Crystal record: Y2Sn3 (Cmcm)

This crystal was built from Y2Ga3 (Cmcm; itself a constructed crystal) by replacing Ga by Sn.

Method
The geometry is from r2SCAN (our DFT code, 500 eV cutoff) under symmetry constraints. Values from PBEsol (our DFT code), the machine-learned potential PET-OMat-S and the hybrid HISS (our DFT code) follow a separate relaxation.

Computing times, on virtual CPUs of a shared AMD EPYC server
Method | k-points | One run
r2SCAN (our DFT code) | 8×8×8 | 93 s on 2 CPUs
PBEsol (our DFT code) | 8×8×8 | 1.9 min on 1 CPU
r2SCAN+SOC (our DFT code) | 8×8×8 | 1.7 min on 6 CPUs
rMS-RPBEl (VASP) | 8×8×8 | not given
HSE06 (our DFT code) | 8×8×8 | 61 s on 16 CPUs
HISS (our DFT code) | 8×8×8 | 68 s on 16 CPUs
PET-OMat-S | n/a | under 1 s on 1 CPU
One run is the wall time to compute the 10-atom cell from scratch, at fixed geometry with those k-points, plus any analysis of its bands, orbitals and charges, which differs between methods.

A machine-learned potential finds that this structure, once disturbed, distorts and gains at least 173 meV per atom. HISS tends to make a metal's bands too wide and its moments too large, so a GGA is often nearer to measurement. HISS is a doubly range-separated hybrid on PBE, with exact exchange only at middle range. The density of states is a broadened average over interpolated bands, and can be 20% or more from the value at the Fermi level itself.

Structure
The crystal is orthorhombic (Cmcm). Its primitive cell in extended XYZ format, in Å:
10
Lattice="0 0 -4.2848 -4.3088 0 0 -2.1544 15.3637 0" pbc="T T T"
Sn -4.309 11.48 -3.214
Sn -2.154 3.884 -1.071
Sn -4.309 14.349 -3.214
Sn -2.154 1.015 -1.071
Sn -2.154 5.906 -3.214
Sn -4.309 9.458 -1.071
Y -4.309 2.601 -3.214
Y -2.154 12.762 -1.071
Y -2.154 9.021 -3.214
Y -4.309 6.342 -1.071

Stability
At 0 K, r2SCAN finds a vibration that is very soft or unstable.

Properties
Formation energy (eV/atom): r2SCAN gives −0.562, PBEsol gives −0.570, PET-OMat-S gives −0.511
Volume per atom (Å³): r2SCAN gives 28.36, PBEsol gives 27.41, PET-OMat-S gives 28.62, HISS gives 28.11
Density of states at E_F (states/eV per atom): r2SCAN gives 0.49, PBEsol gives 0.56, HISS gives 0.41
Highest phonon at Γ (cm⁻¹): PBEsol gives 200, PET-OMat-S gives 185

It has no band gap in r2SCAN, and the states at the Fermi level are mainly Y d and Sn p. It has none in HSE06 or HISS either.